Relaxed structures: amorphous SiO2/HfO2 with an oxide layer of 75% Ag and 25% Sc

Each slab has the added oxide between SiO2 below and HfO2 above. Learned potentials melted, quenched and relaxed it. DFT then relaxed only its middle, for up to 12 steps.

A slab (Ag6Hf24O102Sc2Si24), relaxed in r2SCAN:
158
Lattice="10.5 0 0 0 10.5 0 0 0 29" pbc="T T F"
O 8.882 0.385 5.214
O 0.942 1.291 5.307
O 3.593 0.827 5.441
O 0.524 9.231 5.436
O 6.196 0.616 5.526
O 0.556 6.672 5.668
Si 10.387 0.167 5.794
O 2.601 3.229 5.949
Si 2.325 1.642 6.05
O 7.774 2.646 6.007
Si 7.65 1.052 6.059
O 9.667 4.363 6.165
O 2.803 8.039 6.173
Si 1.197 8.036 6.289
Si 4.857 0.524 6.424
O 7.023 5.058 6.43
O 5.389 7.23 6.356
Si 0.125 5.529 6.734
Si 8.195 3.984 6.786
O 4.294 5.002 6.761
Si 5.708 5.776 7.017
Si 4.173 8.086 7.033
O 4.696 9.592 7.126
Si 2.924 4.26 7.164
O 10.269 0.291 7.404
O 1.544 5.079 7.394
O 7.701 0.554 7.611
O 2.305 1.253 7.653
O 4.858 1.587 7.682
O 9.619 6.216 7.828
O 0.794 8.129 7.886
O 8.791 8.791 8.308
Si 8.999 10.402 8.314
O 8.339 3.732 8.382
O 3.883 7.493 8.527
Si 3.509 1.893 8.56
O 3.242 3.494 8.569
O 5.988 5.991 8.605
Si 9.894 7.629 8.565
Si 4.837 6.667 9.597
O 9.235 0.352 9.799
Si 7.872 3.729 9.942
O 4.001 1.727 10.106
O 6.338 3.18 10.147
O 10.13 7.173 10.112
Ag 1.822 6.562 10.197
O 3.847 5.701 10.373
O 8.193 5.217 10.5
O 5.567 7.695 10.602
O 8.808 2.733 10.793
Si 5.224 2.359 11.038
Si 9.288 1.233 11.136
Si 9.047 6.427 11.175
O 8.024 7.618 11.467
O 0.316 1.271 11.603
Ag 2.67 4.348 11.558
O 5.783 1.019 11.789
Si 6.477 7.679 11.947
O 8.32 0.51 12.192
O 4.783 3.28 12.31
O 9.887 6.02 12.441
O 0.956 3.649 12.641
Si 6.838 0.187 12.736
O 6.408 9.131 12.652
O 2.624 1.578 12.828
Si 1.117 2.028 12.807
O 6.102 6.48 12.952
Sc 5.383 4.716 13.774
Sc 4.327 1.51 13.853
Hf 0.19 5.031 14.018
O 0.194 1.667 14.146
O 6.562 0.667 14.236
O 3.986 10.127 14.407
O 1.287 9.845 14.524
Ag 8.836 7.752 14.811
O 9.079 10.062 14.772
O 6.302 3.506 14.915
Ag 5.029 7.554 14.883
Si 0.027 0.224 14.997
O 9.408 4.011 14.953
O 0.405 6.822 15.03
O 4.085 5.339 15.097
O 1.451 4.185 15.342
Si 2.739 9.645 15.257
O 3.568 2.378 15.401
O 2.773 8.008 15.377
Si 1.431 7.423 16.136
Hf 7.42 10.468 16.054
Hf 0.058 2.85 16.176
O 6.479 8.71 16.315
O 0.282 0.868 16.446
Hf 3.092 4.474 16.597
Ag 7.061 6.757 16.634
O 8.245 1.796 16.686
Hf 6.671 3.168 16.831
O 2.843 10.303 16.771
O 5.799 1.041 16.931
O 7.678 4.861 17.125
O 1.99 6.21 17.091
O 0.922 8.56 17.131
Hf 3.899 1.561 17.199
O 1.915 2.851 17.344
O 4.726 3.482 17.43
O 8.845 9.845 17.483
Ag 4.786 8.443 17.742
O 9.907 3.238 18.057
O 9.833 6.598 18.177
Hf 8.762 1.212 18.741
Hf 1.62 9.914 18.724
Hf 8.807 4.936 18.839
Hf 8.869 8.33 18.878
O 3.006 1.172 19.005
O 7.416 2.95 19.016
O 2.791 4.746 18.959
O 2.951 8.281 18.975
Hf 1.296 6.6 19.056
O 0.282 1.064 19.206
Hf 1.252 3.087 19.222
O 7.499 6.661 19.21
O 7.5 10.123 19.331
O 0.298 8.522 19.559
O 0.328 4.864 19.663
O 4.833 6.535 20.315
O 4.86 10.02 20.317
O 4.83 3.027 20.36
O 8.36 1.424 20.797
Hf 3.869 4.79 20.823
O 8.255 4.751 20.796
O 8.3 8.315 20.846
Hf 3.907 1.252 20.925
O 2.369 2.978 20.919
O 2.334 6.574 20.885
Hf 3.878 8.294 20.911
O 2.361 10.018 20.865
Hf 6.785 3.042 21.178
Hf 6.784 6.546 21.177
Hf 6.785 10.043 21.181
O 5.895 1.293 21.803
O 10.37 3.033 21.834
O 5.896 4.794 21.796
O 10.369 6.539 21.837
O 5.894 8.293 21.804
O 10.369 10.037 21.846
Hf 9.308 4.792 22.538
Hf 9.307 8.292 22.546
Hf 9.307 1.291 22.55
O 2.947 1.289 22.724
O 2.949 4.793 22.722
O 2.951 8.292 22.734
Hf 1.62 3.038 22.77
Hf 1.621 6.54 22.773
Hf 1.622 10.037 22.776
O 8.093 3.041 22.897
O 8.091 6.536 22.893
O 8.09 10.037 22.903
O 0.581 1.292 23.619
O 0.582 4.787 23.61
O 0.58 8.286 23.618

A slab (Ag6Hf24O102Sc2Si24), relaxed in r2SCAN:
158
Lattice="10.5 0 0 0 10.5 0 0 0 29" pbc="T T F"
O 8.595 2.858 5.418
O 0.786 3.398 5.594
O 10.207 0.818 5.682
O 5.875 2.416 5.739
O 2.65 5.409 5.756
O 3.262 2.797 5.892
Si 10.053 2.413 6.02
O 3.583 8.041 5.966
O 1.741 9.798 5.958
O 4.184 0.282 6.178
Si 7.246 3.088 6.319
Si 2.167 3.931 6.297
Si 4.482 1.883 6.423
O 9.866 8.601 6.376
O 5.073 6.066 6.53
Si 0.245 10.005 6.492
O 7.181 4.684 6.601
Si 3.532 6.531 6.57
O 7.477 7.368 6.568
Si 3.209 9.513 6.553
Si 6.567 6.095 7.104
Si 8.673 8.107 7.4
O 10.048 2.59 7.63
O 7.49 2.323 7.728
O 2.063 4.099 7.931
O 4.572 2.184 8.012
O 2.935 6.519 8.09
O 0.291 10.341 8.082
O 3.147 9.309 8.156
O 8.343 9.506 8.195
Si 8.811 2.454 8.65
O 6.499 6.269 8.725
O 8.938 7.068 8.669
Si 2.335 5.307 9.002
Si 9.527 10.202 9.092
O 8.959 4.056 9.213
Si 4.316 1.666 9.511
Si 9.459 5.631 9.463
Si 3.527 9.983 9.549
O 5.034 0.177 9.642
O 8.989 1.179 9.592
O 0.669 5.697 9.567
O 2.811 0.976 9.665
O 3.253 5.004 10.248
Si 6.802 6.229 10.318
O 9.911 9.402 10.453
O 4.663 2.809 10.564
O 8.398 5.925 10.719
O 3.316 8.829 10.652
O 6.421 7.661 10.928
O 5.862 5.08 10.963
Si 4.435 4.308 11.192
Ag 1.188 7.215 11.596
O 7.885 9.502 12.131
Si 9.502 9.575 12.066
Si 3.683 9.216 12.215
Si 6.581 8.561 12.275
O 5.262 9.501 12.392
O 10.018 0.485 12.64
O 2.773 10.467 12.553
O 3.962 4.313 12.685
O 3.265 7.859 13.031
O 10.257 8.4 12.95
Ag 7.519 5.579 13.313
Ag 8.362 1.922 13.495
Ag 3.772 1.952 13.589
O 6.682 7.635 13.583
Sc 1.186 0.099 13.784
O 5.895 1.917 14.081
Ag 2.652 4.868 14.434
O 1.661 1.807 14.522
Ag 5.481 4.244 14.601
O 7.85 3.892 14.748
Si 3.018 7.846 14.672
O 1.644 7.022 14.88
O 10.411 3.592 15.066
O 9.351 6.002 15.084
O 2.738 9.414 15.08
Hf 10.201 7.777 15.173
O 0.147 9.83 15.304
O 4.324 7.388 15.494
Si 9.122 4.458 15.558
Sc 6.437 8.184 15.552
O 8.388 8.694 15.738
O 8.097 1.057 15.791
Si 1.017 2.628 15.756
Hf 6.129 1.396 15.888
O 5.595 9.919 15.993
O 2.156 3.562 16.397
O 4.435 4.938 16.451
Hf 9.279 10.354 16.63
O 4.133 1.459 16.724
Hf 3.592 9.947 16.831
O 0.351 1.649 16.867
O 6.061 3.156 17.16
O 9.106 4.401 17.195
O 0.031 7.873 17.205
O 6.312 7.274 17.37
Hf 3.846 3.313 17.491
Hf 4.397 6.551 17.653
O 2.068 10.469 17.94
O 3.723 8.356 17.951
O 6.612 1.038 18.304
O 9.332 0.792 18.493
O 3.08 5.221 18.538
O 8.36 8.989 18.617
Si 6.366 2.619 18.651
Hf 0.843 1.087 18.84
O 2.396 2.591 18.938
Hf 10.051 7.823 19.035
Hf 9.085 4.466 19.139
O 8.401 6.394 19.255
Hf 6.78 7.636 19.269
O 7.688 3.075 19.435
O 5.037 2.869 19.514
Hf 7.787 0.22 19.628
O 5.321 6.328 19.614
O 0.073 3.05 19.725
Hf 1.951 4.307 19.739
O 0.337 5.834 19.669
O 0.194 9.594 19.798
O 6.184 9.493 19.87
O 3.759 0.882 21.388
O 9.01 0.888 21.382
O 3.755 4.385 21.385
O 9.004 4.387 21.383
O 3.758 7.886 21.388
O 9.007 7.879 21.385
O 1.035 0.88 21.584
O 6.287 0.882 21.574
O 1.033 4.382 21.588
O 6.283 4.382 21.576
O 1.035 7.876 21.586
O 6.284 7.882 21.576
Hf 5.169 2.631 21.866
Hf 10.42 2.631 21.869
Hf 5.168 6.132 21.865
Hf 10.418 6.129 21.875
Hf 5.168 9.632 21.87
Hf 10.422 9.629 21.869
Hf 2.506 0.879 22.973
Hf 7.756 0.882 22.965
Hf 2.507 4.38 22.974
Hf 7.753 4.381 22.967
Hf 2.506 7.878 22.975
Hf 7.754 7.88 22.967
O 3.799 2.631 23.339
O 9.047 2.634 23.338
O 3.802 6.132 23.342
O 9.048 6.131 23.347
O 3.8 9.634 23.345
O 9.048 9.634 23.335
O 1.358 2.63 23.4
O 6.606 2.632 23.392
O 1.359 6.129 23.406
O 6.607 6.132 23.391
O 1.357 9.628 23.398
O 6.607 9.632 23.393

A slab (Ag6Hf24O102Sc2Si24), relaxed in r2SCAN:
158
Lattice="10.5 0 0 0 10.5 0 0 0 29" pbc="T T F"
O 2.804 2.815 5.475
O 8.186 3.61 5.457
O 5.684 2.677 5.623
O 4.209 0.537 5.686
O 9.304 6.249 5.713
O 7.726 0.898 5.841
O 0.268 4.088 5.796
O 0.856 7.983 5.898
Si 4.201 2.12 6.048
Si 7.235 2.443 6.131
Si 9.264 4.665 6.13
O 8.827 8.846 6.139
O 6.186 9.282 6.119
O 3.549 8.567 6.206
Si 1.425 3.113 6.367
Si 9.853 7.605 6.449
Si 4.667 9.713 6.507
Si 7.643 9.903 6.532
O 0.707 1.694 6.761
Si 2.077 8.446 6.882
O 1.689 9.894 7.486
O 4.124 2.274 7.654
O 8.797 4.752 7.684
O 7.365 2.613 7.753
O 1.978 3.761 7.752
Si 0.971 0.713 8.044
O 2.145 7.383 8.114
O 10.065 7.369 8.076
O 4.688 10.034 8.096
O 7.71 10.076 8.143
Si 2.926 2.761 8.621
Si 7.881 3.848 8.671
O 10.11 0.345 8.806
Si 6.173 10.082 8.969
O 1.993 1.491 9.051
O 6.394 4.435 9.111
Si 0.854 7.152 9.079
O 4.66 6.239 9.642
O 3.706 3.707 9.66
O 6.316 0.91 9.772
O 5.937 8.625 9.826
Si 5.012 4.657 9.937
O 0.506 8.497 10.017
O 8.699 3.86 10.118
O 1.165 5.913 10.06
Si 10.184 9.887 10.147
Si 4.721 7.68 10.354
O 3.277 8.498 10.476
O 8.686 9.675 10.854
Ag 5.259 1.282 11.385
O 0.166 0.26 11.47
O 5.144 4.366 11.519
Si 8.626 4.737 11.508
O 7.382 5.779 11.538
Ag 7.741 7.853 11.524
Si 1.076 5.776 11.695
O 9.98 5.554 11.898
O 4.618 7.362 12.025
Si 3.098 8.082 12.065
O 1.819 7.108 12.315
Si 9.228 10.476 12.251
O 1.792 4.538 12.465
O 8.294 1.167 12.699
O 8.126 3.902 12.834
Hf 6.205 4.859 13.049
O 3.045 9.302 13.132
O 4.295 1.268 13.167
O 9.37 9.408 13.452
Si 4.039 10.333 13.89
Si 2.161 4.331 14.054
O 5.448 9.503 14.142
Sc 7.988 2.359 14.203
O 6.089 3.182 14.217
O 3.821 4.589 14.215
O 6.489 6.433 14.239
O 2.225 2.785 14.573
Hf 4.255 2.502 14.838
O 1.149 5.166 15
O 9.714 1.14 15.219
O 3.671 0.479 15.322
Hf 9.496 9.642 15.411
O 7.537 8.635 15.5
Si 6.303 9.76 15.472
O 6.986 0.72 15.646
Si 7.192 6.926 15.584
O 0.624 8.721 15.728
O 8.762 3.483 15.831
O 8.632 6.329 15.86
Ag 1.521 1.056 16.015
Ag 4.106 5.821 15.98
Sc 10.122 5.1 16.244
O 6.054 6.934 16.74
O 4.884 2.456 16.807
O 5.501 9.594 16.896
Hf 9.34 2.036 17.029
Hf 1.543 8.218 17.442
O 3.158 7.078 17.482
O 9.462 10.387 17.461
O 0.206 3.379 17.606
O 2.232 10.112 17.59
Hf 5.9 0.99 17.778
O 0.083 6.707 17.755
O 7.658 1.866 18.228
Ag 4.809 3.963 18.283
Hf 6.06 8.132 18.41
O 7.569 6.956 18.867
O 7.007 9.848 18.897
O 4.657 0.874 19.304
O 2.042 4.93 19.404
Hf 9.393 6.755 19.363
Hf 2.859 10.432 19.427
Hf 8.85 10.42 19.377
Hf 0.922 3.331 19.502
Hf 3.17 6.554 19.474
O 1.987 8.36 19.471
O 1.98 1.662 19.555
Ag 7.403 3.755 19.59
O 4.79 5.367 19.809
O 4.643 8.32 19.771
O 9.847 1.615 19.855
O 9.86 4.877 19.924
O 9.761 8.677 19.871
O 3.336 3.285 21.531
O 8.587 3.293 21.534
O 3.341 6.791 21.53
O 8.589 6.79 21.536
O 3.339 10.297 21.535
O 8.591 10.29 21.535
O 0.615 3.291 21.731
O 5.865 3.288 21.728
O 0.617 6.789 21.724
O 5.867 6.791 21.732
O 0.617 10.29 21.733
O 5.869 10.291 21.726
Hf 4.75 1.539 22.018
Hf 10.003 1.54 22.019
Hf 4.754 5.04 22.014
Hf 10.001 5.04 22.019
Hf 4.755 8.541 22.016
Hf 10.003 8.539 22.019
Hf 2.088 3.289 23.118
Hf 7.336 3.289 23.119
Hf 2.089 6.788 23.114
Hf 7.339 6.789 23.122
Hf 2.089 10.29 23.12
Hf 7.338 10.29 23.118
O 0.94 1.54 23.546
O 3.382 1.541 23.494
O 6.189 1.539 23.545
O 8.63 1.542 23.489
O 0.942 5.042 23.544
O 3.383 5.039 23.484
O 6.191 5.04 23.543
O 8.632 5.042 23.494
O 0.942 8.537 23.545
O 3.383 8.542 23.486
O 6.192 8.543 23.546
O 8.633 8.54 23.492

A slab (Ag6Hf24O102Sc2Si24), relaxed in r2SCAN:
158
Lattice="10.5 0 0 0 10.5 0 0 0 29" pbc="T T F"
O 7.322 1.73 5.492
O 6.641 9.567 5.572
O 9.236 10.458 5.601
O 0.609 8.67 5.717
O 7.77 4.581 5.81
O 7.495 7.1 5.758
Si 7.697 0.242 6.044
O 1.306 0.767 5.96
O 10.034 6.24 6.023
O 2.22 6.694 6.217
O 4.83 7.526 6.159
Si 6.352 8.117 6.304
Si 0.179 10.134 6.255
O 3.028 2.708 6.431
Si 7.357 3.101 6.398
Si 8.454 5.959 6.4
O 4.219 4.967 6.52
Si 0.727 7.261 6.518
Si 3.73 6.478 6.784
O 5.844 3.1 7.016
Si 1.938 1.7 7.132
Si 4.263 3.494 7.187
O 8.655 2.882 7.327
O 7.672 0.173 7.678
O 0.671 2.4 7.933
O 6.643 8.289 7.886
O 0.143 10.117 7.885
O 8.443 6.073 8.033
O 0.541 7.594 8.118
O 2.887 0.908 8.219
O 3.634 6.554 8.382
Si 9.725 2.888 8.514
Si 7.491 9.409 8.687
O 3.903 3.24 8.779
Si 0.024 8.908 8.966
O 10.012 4.357 9.149
O 8.918 8.847 9.241
Si 8.685 5.32 9.423
Si 3.324 1.837 9.532
O 7.333 4.461 9.733
O 9.392 1.973 9.78
Si 4.138 7.066 9.839
O 6.659 9.978 9.924
O 4.45 8.639 10.006
O 4.369 0.828 10.263
O 0.982 8.837 10.266
Ag 1.888 4.612 10.377
O 5.346 6.11 10.356
O 2.095 2.284 10.538
Si 5.195 9.975 10.584
O 8.826 6.311 10.664
O 2.816 6.815 10.748
Si 6.109 4.734 10.756
O 5.136 3.412 10.899
Sc 0.029 1.862 11.352
Si 1.651 7.816 11.376
O 0.62 6.597 11.721
O 10.131 0.137 12.004
Si 9.535 6.697 12.076
O 5.468 9.906 12.171
O 6.539 4.584 12.354
Si 5.601 3.195 12.475
O 9.143 8.187 12.472
O 6.437 1.841 12.717
O 2.147 8.582 12.664
O 10.008 3.114 12.862
Ag 2.201 3.506 12.964
Si 9.416 9.694 13.093
Si 6.383 0.27 13.212
O 9.229 5.624 13.214
O 7.901 10.251 13.349
O 4.332 3.346 13.428
Si 9.774 4.286 13.965
O 10.324 9.583 14.412
O 0.841 4.464 14.511
Sc 1.608 8.686 14.569
O 5.686 0.158 14.655
Ag 4.527 6.613 15.047
O 0.999 6.96 15.169
O 8.907 4.219 15.341
Ag 4.605 3.286 15.463
Si 1.348 5.498 15.683
O 3.325 8.448 15.656
Ag 6.15 8.795 15.68
Ag 6.699 1.589 15.833
O 2.93 5.183 15.948
O 0.633 5.18 17.112
O 6.843 7.402 17.183
O 7.548 2.831 17.371
Hf 8.959 4.514 17.35
O 2.222 10.201 17.541
O 10.047 2.779 17.596
O 2.315 2.943 17.616
O 4.797 3.05 17.573
Hf 3.518 8.524 17.602
O 9.927 10.008 17.644
O 4.741 10.213 17.592
O 7.438 10.155 17.552
O 4.334 6.548 17.721
O 9.324 6.571 17.763
Hf 3.447 4.689 17.94
Hf 8.744 1.219 18.045
Hf 8.535 8.393 17.959
Hf 3.403 1.291 18.073
O 1.831 7.957 18.621
O 7.239 4.944 18.656
Hf 6.021 6.657 18.937
Hf 6.241 3.158 19.046
Hf 0.506 6.418 19.009
Hf 0.849 9.948 19.049
Hf 0.888 3.042 19.096
Hf 6.091 10.1 19.124
O 2.017 4.915 19.292
O 7.291 1.366 19.44
O 2 1.251 19.485
O 9.942 4.64 19.482
O 4.832 4.752 19.525
O 7.279 8.331 19.49
O 4.724 8.4 19.465
O 10.029 1.223 19.591
O 4.765 1.34 19.568
O 10 8.284 19.562
O 0.653 3.033 21.204
O 5.901 3.037 21.197
O 0.655 6.538 21.203
O 5.903 6.534 21.195
O 0.654 10.034 21.207
O 5.904 10.035 21.197
O 3.372 3.035 21.389
O 8.627 3.037 21.396
O 3.377 6.536 21.396
O 8.625 6.539 21.391
O 3.376 10.038 21.39
O 8.629 10.035 21.397
Hf 4.492 1.287 21.676
Hf 9.744 1.286 21.689
Hf 4.49 4.785 21.678
Hf 9.74 4.789 21.682
Hf 4.492 8.287 21.676
Hf 9.744 8.286 21.687
Hf 1.906 3.034 22.786
Hf 7.153 3.035 22.783
Hf 1.906 6.535 22.787
Hf 7.153 6.535 22.782
Hf 1.911 10.035 22.788
Hf 7.156 10.034 22.783
O 5.86 1.288 23.15
O 0.612 1.287 23.164
O 3.056 1.286 23.206
O 8.301 1.286 23.209
O 0.608 4.79 23.155
O 3.05 4.782 23.207
O 5.856 4.786 23.154
O 8.298 4.788 23.206
O 0.614 8.285 23.162
O 3.056 8.289 23.206
O 5.86 8.287 23.151
O 8.302 8.284 23.21

A slab (Ag6Hf24O102Sc2Si24), relaxed in r2SCAN:
158
Lattice="10.5 0 0 0 10.5 0 0 0 29" pbc="T T F"
O 2.17 0.05 5.506
O 4.675 0.869 5.532
O 9.89 1.242 5.466
O 7.197 1.579 5.709
O 4.207 8.718 5.868
O 5.341 3.475 5.987
Si 3.661 10.243 6.136
Si 0.76 0.581 6.159
O 4.379 6.017 6.246
Si 5.706 1.906 6.252
O 2.787 3.875 6.348
Si 8.631 1.666 6.459
Si 4.265 4.461 6.701
Si 4.683 7.5 6.858
O 0.191 9.733 6.866
O 8.65 3.185 7.048
O 0.354 4.46 7.017
O 1.183 1.843 7.084
O 6.298 7.531 7.12
Si 1.56 3.396 7.296
O 8.454 5.859 7.423
O 8.646 0.603 7.701
Si 9.352 4.511 7.652
O 3.704 10.429 7.761
O 5.608 1.663 7.869
Si 7.62 7.162 8.007
O 8.622 8.437 8.004
Si 9.533 9.768 8.008
O 3.813 7.754 8.214
O 4.452 4.374 8.325
Si 4.726 0.668 8.792
O 2.054 3.38 8.841
O 9.582 4.357 9.248
O 1.82 5.667 9.204
Si 3.069 4.524 9.31
O 1.629 8.372 9.412
O 7.207 6.706 9.52
O 10.029 9.7 9.573
Si 3.182 8.122 9.686
O 5.873 10.369 9.666
O 3.743 1.417 9.844
Si 0.294 5.433 9.853
O 10.111 6.914 9.897
Si 0.271 8.368 10.265
O 7.221 4.099 10.359
O 3.576 9.469 10.51
O 3.617 4.412 10.802
Si 7.092 5.69 10.777
O 3.485 6.988 10.777
O 7.26 1.525 11.137
Si 6.235 0.262 11.219
Si 3.526 0.459 11.153
O 0.582 4.923 11.343
Si 7.769 3.015 11.44
Ag 9.703 0.545 11.509
O 9.423 2.874 11.53
O 5.679 5.917 11.482
Si 4.087 5.741 11.625
O 0.343 8.62 11.844
O 4.882 0.689 12.004
O 8.162 5.903 12.001
O 2.244 0.745 12.051
O 6.862 9.568 12.078
Si 0.03 3.808 12.354
O 1.276 2.989 12.875
O 7.355 3.577 12.906
O 3.676 5.634 13.151
Si 1.874 1.589 13.431
Si 8.17 4.951 13.357
O 8.859 10.119 13.533
O 9.729 4.503 13.572
Si 7.331 9.607 13.67
Hf 0.21 9.252 13.796
Ag 2.749 7.307 13.885
O 0.606 0.761 14.016
Ag 5.436 6.517 14.335
O 3.071 1.834 14.43
O 7.081 8.191 14.391
O 2.029 9.081 14.644
O 6.498 0.028 14.738
O 7.559 5.501 14.687
O 9.963 8.217 15.242
Ag 9.67 1.569 15.562
Ag 6.908 1.829 15.647
O 4.424 8.407 16.026
Sc 3.705 2.023 16.296
Hf 6.355 8.809 16.265
Hf 2.615 8.894 16.575
Sc 7.704 5.385 16.654
O 7.23 3.433 16.864
O 6.519 6.915 16.955
O 1.503 7.271 17.131
O 3.205 0.282 17.196
Hf 9.922 8.365 17.183
O 8.207 9.444 17.282
O 0.747 9.932 17.25
O 2.343 2.814 17.419
O 9.26 6.44 17.414
O 10.269 2.442 17.451
O 4.818 2.842 17.725
O 5.819 10.184 17.745
Hf 1.306 1.205 18.096
Hf 6.54 3.007 18.759
O 3.044 8.566 18.785
Ag 5.326 6.622 18.866
O 7.97 4.564 19.01
Hf 1.931 6.907 19.041
O 8.022 1.633 19.119
O 2.716 5.112 19.101
Hf 4.204 10.28 19.148
Hf 9.559 3.046 19.188
Hf 3.528 3.344 19.247
Hf 7.299 9.955 19.197
Hf 8.939 6.375 19.409
O 0.155 7.77 19.417
O 2.85 1.346 19.51
O 8.072 8.157 19.491
O 5.342 4.421 19.688
O 10.486 4.891 19.718
O 5.57 1.278 19.762
O 0.246 1.51 19.76
O 5.59 8.818 19.776
O 4.128 3.098 21.364
O 9.379 3.092 21.36
O 4.121 6.607 21.368
O 9.373 6.602 21.361
O 4.119 10.105 21.365
O 9.369 10.103 21.358
O 1.406 3.1 21.552
O 6.655 3.1 21.552
O 1.399 6.602 21.559
O 6.647 6.603 21.562
O 1.397 10.103 21.559
O 6.647 10.101 21.561
Hf 0.284 1.352 21.844
Hf 5.534 1.352 21.847
Hf 0.29 4.848 21.843
Hf 5.539 4.849 21.849
Hf 0.284 8.353 21.845
Hf 5.532 8.353 21.853
Hf 2.872 3.1 22.947
Hf 8.123 3.097 22.943
Hf 2.87 6.602 22.95
Hf 8.122 6.6 22.946
Hf 2.868 10.103 22.949
Hf 8.12 10.101 22.945
O 9.413 1.347 23.318
O 4.163 1.352 23.322
O 9.417 4.846 23.311
O 4.166 4.851 23.317
O 4.161 8.357 23.325
O 9.413 8.352 23.316
O 1.72 1.355 23.374
O 6.972 1.353 23.373
O 1.726 4.849 23.372
O 6.978 4.848 23.373
O 1.72 8.352 23.372
O 6.973 8.351 23.375

A slab (Ag6Hf24O102Sc2Si24), relaxed in r2SCAN:
158
Lattice="10.5 0 0 0 10.5 0 0 0 29" pbc="T T F"
O 2.688 8.373 5.373
O 5.634 8.903 5.413
O 8.114 7.74 5.47
O 8.917 5.226 5.705
O 0.233 7.231 5.694
O 9.83 2.774 5.918
O 2.514 5.866 6.043
O 7.098 3.295 6.122
Si 9.237 6.753 6.133
Si 4.132 8.754 6.075
O 1.936 1.716 6.193
Si 1.753 7.309 6.22
Si 7.04 8.724 6.217
O 4.581 2.198 6.383
Si 8.638 3.799 6.418
O 4.945 4.82 6.363
O 7.721 10.191 6.436
Si 0.407 1.832 6.745
O 3.812 10.216 6.683
O 10.269 0.332 6.789
Si 5.612 3.394 6.787
Si 3.354 1.25 6.894
Si 3.883 5.871 6.938
O 4.424 7.41 6.963
Si 8.854 0.055 7.549
O 6.888 8.104 7.739
O 9.16 6.843 7.756
O 1.863 7.658 7.84
O 8.757 3.938 8.045
O 0.353 2.418 8.283
O 8.46 1.379 8.399
O 5.71 3.415 8.391
O 3.043 1.366 8.463
O 3.432 5.638 8.493
Si 8.254 7.881 8.61
O 9.001 9.326 8.593
Si 9.342 2.672 8.877
Si 2.546 6.866 9.118
Si 5.489 2.736 9.833
O 5.114 1.122 9.892
Si 3.511 1.559 9.98
O 3.772 7.466 10.05
O 7.833 7.645 10.132
O 1.365 6.651 10.216
O 3.952 3.131 10.329
O 9.319 2.97 10.439
O 6.687 3.03 10.822
O 2.45 1.043 11.041
O 1.575 9.138 11.11
O 5.902 6.026 11.185
Si 4.484 6.839 11.383
Si 8.127 3.149 11.524
Si 1.002 7.661 11.45
O 9.916 7.746 11.531
Si 8.39 8.177 11.562
O 8.262 9.761 11.894
Si 1.59 0.015 11.951
O 0.072 0.571 12.144
O 8.128 4.667 12.082
O 3.556 5.793 12.267
Si 6.957 5.784 12.419
O 4.527 8.037 12.474
O 8.332 1.911 12.556
Si 9.056 0.438 12.722
O 7.68 7.249 12.688
Ag 3.735 3.789 12.893
O 1.429 7.265 12.95
O 2.272 10.304 13.396
O 3.838 1.898 13.758
O 6.263 5.398 13.791
Hf 3.321 7.185 13.846
Ag 10.293 6.133 13.948
O 9.029 0.085 14.298
Si 3.07 0.693 14.54
Ag 1.683 3.556 14.793
Ag 5.662 2.075 14.874
O 2.513 5.63 15.037
O 8.678 5.465 15.223
O 4.865 7.132 15.183
O 4.197 10.246 15.218
Ag 9.81 1.84 15.387
Hf 6.847 6.362 15.51
O 1.988 1.299 15.597
O 2.584 8.038 15.727
Sc 7.939 10.031 15.967
Ag 4.175 4.162 16.064
O 6.72 8.474 16.072
O 7.026 1.232 16.214
Si 2.059 6.587 16.337
Hf 4.602 8.699 16.405
O 0.479 6.401 16.506
O 0.328 3.191 16.669
O 6.099 5.061 16.651
Hf 9.704 4.896 16.901
O 2.878 6.238 17.65
Hf 1.796 1.664 17.668
O 3.082 3.115 17.776
O 8.287 6.271 17.788
O 2.771 10.445 17.813
O 8.592 10.401 17.793
O 8.382 3.355 17.931
Hf 7.032 1.476 18.244
O 4.618 8.274 18.329
Sc 6.811 4.797 18.524
O 5.638 0.207 18.69
O 5.831 2.975 18.797
O 10.379 4.967 18.92
O 0.232 1.553 19.044
O 0.006 8.367 19.107
O 5.131 5.354 19.398
Hf 3.669 6.721 19.419
Hf 3.879 10.136 19.414
Hf 4 3.468 19.53
Hf 9.305 6.795 19.487
Hf 9.486 9.978 19.52
Hf 9.572 3.195 19.571
O 3.076 1.552 19.935
O 8.203 1.502 19.967
O 8.153 8.496 20.013
O 2.714 4.966 20.058
O 8.121 4.965 20.095
O 2.841 8.489 20.089
O 4.051 3.25 21.649
O 4.057 6.742 21.649
O 9.306 6.745 21.648
O 9.302 3.243 21.651
O 4.056 10.241 21.651
O 9.305 10.242 21.651
O 1.526 3.243 21.846
O 6.776 3.244 21.845
O 1.532 6.746 21.84
O 6.781 6.745 21.848
O 1.529 10.244 21.846
O 6.779 10.243 21.842
Hf 2.642 1.494 22.135
Hf 7.893 1.494 22.135
Hf 2.645 4.995 22.133
Hf 7.893 4.994 22.134
Hf 2.648 8.495 22.135
Hf 7.897 8.494 22.136
Hf 0.056 3.243 23.235
Hf 5.305 3.244 23.232
Hf 0.063 6.744 23.23
Hf 5.31 6.744 23.235
Hf 0.06 10.242 23.234
Hf 5.313 10.242 23.233
O 4.016 1.499 23.604
O 9.265 1.495 23.608
O 4.013 4.997 23.609
O 9.266 4.997 23.605
O 4.021 8.493 23.609
O 9.272 8.495 23.608
O 1.206 1.493 23.662
O 6.456 1.492 23.658
O 1.206 4.994 23.656
O 6.455 4.993 23.659
O 1.212 8.492 23.657
O 6.462 8.495 23.66
